Relaxed point defects in Tl2In2S3Se (Fmm2)

Each is one defect in a periodic cell, named by the atoms that it adds and removes. Nearby atoms may have rearranged, and its site needn't be the most stable one. Unless it was free, the lattice is the bulk crystal's, which may come from another functional.

In in place of one Se atom (In13S18Se5Tl12, charge -3), relaxed in r2SCAN+rVV10:
48
Lattice="0 0 -11.09 11.1675 0 0 0 -10.0678 -5.545" pbc="T T T"
Tl 8.621 -8.462 -13.858
Tl 2.516 -8.376 -13.827
S 5.564 -6.687 -13.022
S 1.857 -6.626 -11.253
In 5.565 -8.402 -11.224
S 9.237 -6.58 -11.214
In 5.606 -5.001 -11.21
In 11.156 -5.036 -11.17
S 7.429 -10.056 -11.051
S 3.76 -3.337 -11.088
S 7.479 -3.359 -11.046
In 5.646 -1.688 -11.035
In 11.16 -1.641 -10.92
In 11.074 -8.361 -10.833
S 1.921 -0.074 -10.824
S 9.189 -0.134 -10.807
Se 5.646 -6.704 -9.24
Se 0.014 -3.459 -9.083
Se 5.572 -0.029 -9.035
In 0.038 -10.001 -8.589
Tl 2.599 -8.153 -8.55
Tl 8.357 -5.114 -8.455
Tl 8.321 -8.463 -8.374
Tl 2.921 -5.005 -8.424
Tl 2.704 -1.677 -8.188
Tl 8.477 -1.741 -8.148
S 0.005 -6.511 -7.599
S 5.609 -3.316 -7.353
S 5.614 -10.052 -7.326
S 11.147 -0.065 -7.209
In 11.116 -8.599 -6.06
In 0.052 -5.012 -5.677
S 7.417 -6.748 -5.557
In 5.595 -5.061 -5.571
In 5.54 -8.393 -5.474
S 3.721 -6.712 -5.51
S 1.922 -3.397 -5.548
S 9.298 -3.448 -5.531
In 5.569 -1.664 -5.48
S 3.718 -0.001 -5.506
In 0.013 -1.697 -5.191
Se 11.158 -6.895 -3.88
Se 5.576 -3.414 -3.548
Tl 8.436 -5.094 -2.925
Tl 2.736 -4.897 -2.901
Tl 8.55 -1.798 -2.746
Tl 2.821 -1.479 -2.545
S 0.018 -3.229 -1.788

In in place of one Se atom (In13S18Se5Tl12, charge +2, atomic moments summing to 0.6 μB), relaxed in r2SCAN+rVV10:
48
Lattice="0 0 -11.09 11.1675 0 0 0 -10.0678 -5.545" pbc="T T T"
Se 5.59 -10.051 -14.701
Se 11.166 -6.754 -14.628
Tl 8.158 -8.255 -14.101
Tl 3.079 -8.212 -14.016
Tl 2.645 -4.898 -13.717
Tl 8.499 -4.899 -13.71
S 5.62 -6.733 -12.944
S 0.042 -3.267 -12.712
In 0.006 -7.998 -12.137
In 5.602 -8.476 -11.156
S 1.843 -6.694 -11.125
S 9.303 -6.71 -11.143
In 5.584 -5.076 -11.073
S 7.44 -3.396 -11.059
S 9.415 -0.095 -11.076
S 3.704 -3.429 -11.024
In 5.551 -1.779 -11.02
S 1.938 -0.048 -10.996
In 11.148 -5.049 -10.848
In 0.123 -1.726 -10.699
Se 5.566 -6.85 -9.121
Se 11.164 -3.477 -8.829
Tl 2.642 -8.228 -8.563
Tl 8.509 -8.176 -8.615
Tl 2.918 -4.897 -8.157
Tl 8.387 -1.546 -8.197
Tl 8.225 -4.891 -8.145
Tl 2.825 -1.541 -8.138
S 0.024 -0.201 -7.358
S 0.02 -6.784 -7.323
S 5.599 -3.456 -7.331
In 5.576 -8.435 -5.723
S 3.72 -6.786 -5.592
S 7.444 -6.795 -5.589
In 11.164 -4.989 -5.629
In 5.583 -1.727 -5.556
S 3.73 -0.066 -5.556
In 0.082 -8.459 -5.486
S 9.256 -3.437 -5.505
S 7.463 -0.073 -5.535
In 5.587 -5.131 -5.442
S 1.869 -3.396 -5.443
In 11.128 -1.712 -5.331
Se 5.574 -3.381 -3.506
Tl 2.997 -1.562 -2.736
Tl 7.984 -1.597 -2.749
In 10.931 -0.513 -2.636
S 5.559 -0.152 -1.892

In in place of one Se atom (In13S18Se5Tl12, charge -2, atomic moments summing to 0.5 μB), relaxed in r2SCAN+rVV10:
48
Lattice="0 0 -11.09 11.1675 0 0 0 -10.0678 -5.545" pbc="T T T"
Se 5.58 -10.058 -14.588
Tl 8.589 -8.464 -13.848
Tl 2.539 -8.337 -13.786
S 5.582 -6.691 -13.032
In 5.57 -8.406 -11.236
S 1.869 -6.647 -11.209
S 9.267 -6.586 -11.217
In 0.012 -5.031 -11.159
In 5.607 -5.017 -11.209
S 3.712 -10.064 -11.057
S 7.481 -3.369 -11.069
S 3.773 -3.336 -11.09
S 7.425 -10.063 -11.042
In 5.658 -1.69 -10.991
In 11.154 -1.645 -10.937
In 11.088 -8.368 -10.838
S 1.912 -0.064 -10.848
S 9.216 -0.091 -10.827
Se 5.587 -6.731 -9.221
Se 0.018 -3.444 -9.075
In 11.121 -10.022 -8.571
Tl 2.625 -8.186 -8.56
Tl 8.387 -5.084 -8.483
Tl 2.894 -4.906 -8.389
Tl 8.251 -8.456 -8.292
Tl 2.706 -1.592 -8.196
Tl 8.493 -1.715 -8.106
S 0.035 -6.532 -7.608
S 5.605 -3.323 -7.366
S 0.006 -0.068 -7.235
In 11.142 -8.563 -6.015
In 0.056 -5.02 -5.696
S 7.414 -6.765 -5.589
S 3.69 -6.7 -5.568
In 5.585 -5.071 -5.598
S 1.941 -3.417 -5.556
S 9.317 -3.445 -5.55
In 5.505 -8.381 -5.485
In 5.562 -1.664 -5.504
In 0.05 -1.711 -5.21
Se 11.153 -6.88 -3.853
Se 5.591 -3.408 -3.569
Tl 8.457 -5.141 -2.926
Tl 2.711 -4.938 -2.936
Tl 8.484 -1.842 -2.728
Tl 2.848 -1.527 -2.502
S 0.034 -3.244 -1.794
S 5.591 -0.016 -1.775

In in place of one Tl atom (In13S18Se6Tl11, charge +2), relaxed in r2SCAN+rVV10:
48
Lattice="0 0 -11.09 11.1675 0 0 0 -10.0678 -5.545" pbc="T T T"
In 2.79 -8.398 -15.23
Se 5.121 -9.736 -14.713
Se 0.442 -7.094 -14.725
Tl 8.483 -8.417 -13.756
Tl 2.888 -5.055 -13.595
Tl 8.436 -4.976 -13.603
S 5.599 -6.551 -12.947
S 11.145 -3.337 -12.768
In 5.455 -8.36 -11.26
In 0.192 -8.423 -11.222
S 3.638 -10.059 -11.071
S 7.355 -10.008 -11.149
S 9.424 -6.798 -11.146
S 1.981 -6.715 -11.075
In 5.361 -1.625 -11.067
In 0.091 -5.099 -10.977
In 5.592 -4.958 -11.011
S 3.634 -3.383 -10.999
S 9.181 -0.074 -11.018
S 7.329 -3.177 -10.925
In 11.002 -1.753 -10.861
Se 0.008 -10.062 -9.157
Se 5.59 -6.78 -9.147
Se 11.158 -3.457 -8.952
Tl 8.386 -8.382 -8.751
Tl 2.841 -8.349 -8.49
Tl 2.935 -4.96 -8.254
Tl 8.387 -5.103 -8.181
Tl 8.215 -1.774 -8.148
Tl 2.729 -1.67 -7.993
S 11.162 -6.631 -7.412
S 0.026 -0.112 -7.412
S 5.6 -3.347 -7.211
In 10.914 -8.478 -5.855
In 5.863 -8.316 -5.814
S 3.87 -6.711 -5.676
S 7.617 -6.658 -5.469
In 0.168 -5.085 -5.467
In 11.09 -1.769 -5.529
S 9.358 -3.548 -5.394
S 1.9 -3.328 -5.446
In 5.514 -1.625 -5.387
In 5.783 -4.985 -5.339
Se 5.606 -3.323 -3.4
Tl 2.62 -1.724 -2.802
Tl 8.38 -1.621 -2.628
S 5.587 -0.042 -1.886
S 1.738 -0.014 -0.153

In in place of one Tl atom (In13S18Se6Tl11, charge +1, atomic moments summing to 0.7 μB), loosely relaxed in r2SCAN+rVV10:
48
Lattice="0 0 -11.09 11.1675 0 0 0 -10.0678 -5.545" pbc="T T T"
Se 5.456 -9.965 -14.713
In 2.846 -8.35 -14.665
Se 0.161 -6.864 -14.701
Tl 8.436 -8.375 -13.869
Tl 8.482 -4.998 -13.707
Tl 2.819 -5.049 -13.634
S 5.547 -6.667 -12.972
S 0.014 -3.33 -12.813
In 0.13 -8.395 -11.21
In 5.506 -8.424 -11.219
S 9.392 -6.757 -11.112
S 1.934 -6.702 -11.1
In 5.589 -5.019 -11.073
In 5.478 -1.713 -11.101
S 9.269 -0.036 -11.071
In 0.059 -5.058 -10.984
S 3.667 -3.407 -11.024
S 7.409 -3.315 -11.015
In 11.136 -1.68 -10.932
Se 0.002 -10.053 -9.155
Se 5.595 -6.786 -9.163
Se 11.163 -3.391 -8.987
Tl 8.414 -8.363 -8.608
Tl 2.812 -8.345 -8.434
Tl 2.882 -4.957 -8.224
Tl 8.376 -5.041 -8.214
Tl 8.186 -1.701 -8.232
Tl 2.753 -1.589 -8.084
S 11.154 -6.642 -7.429
S 0.001 -0.048 -7.443
S 5.581 -3.376 -7.269
In 5.775 -8.394 -5.736
In 11.059 -8.419 -5.732
S 3.802 -6.8 -5.562
In 11.102 -1.718 -5.568
S 7.39 -0.006 -5.562
S 1.838 -10.006 -5.513
S 7.532 -6.693 -5.537
In 0.053 -5.028 -5.518
S 9.295 -3.428 -5.491
S 1.859 -3.326 -5.472
S 3.666 -0.028 -5.523
In 5.668 -5.054 -5.412
In 5.533 -1.682 -5.416
Se 5.584 -3.391 -3.442
Tl 2.637 -1.697 -2.73
Tl 8.38 -1.64 -2.659
S 5.591 -0.074 -1.894
